Relaxed crystal structures

Rb2AgTaS4 (Fddd), relaxed in r2SCAN:
{"group": "Fddd", "origin": 2, "cell": {"a": 5.964, "b": 13.702, "c": 23.689}, "sites": [["Rb", "16g", 0.125, 0.125, 0.4449], ["Ag", "8a", 0.125, 0.125, 0.125], ["Ta", "8b", 0.125, 0.125, 0.625], ["S", "32h", 0.0888, 0.2757, 0.9311]]}

Rb2AgNbS4 (Fddd), relaxed in r2SCAN:
{"group": "Fddd", "origin": 2, "cell": {"a": 5.94, "b": 13.704, "c": 23.693}, "sites": [["Rb", "16g", 0.125, 0.125, 0.445], ["Ag", "8a", 0.125, 0.125, 0.125], ["Nb", "8b", 0.125, 0.125, 0.625], ["S", "32h", 0.0905, 0.2754, 0.9312]]}

BaErAgS3 (C2/m), relaxed in r2SCAN:
{"group": "C2/m", "cell": {"a": 17.442, "b": 4.03, "c": 8.553, "beta": 102.87}, "sites": [["Ag", "4i", 0.0188, 0, 0.7104], ["Ba", "4i", 0.3642, 0, 0.9296], ["Er", "4i", 0.3363, 0, 0.4198], ["S", "2a", 0, 0, 0], ["S", "2d", 0, 0.5, 0.5], ["S", "4i", 0.1748, 0, 0.3707], ["S", "4i", 0.1763, 0, 0.7997]]}
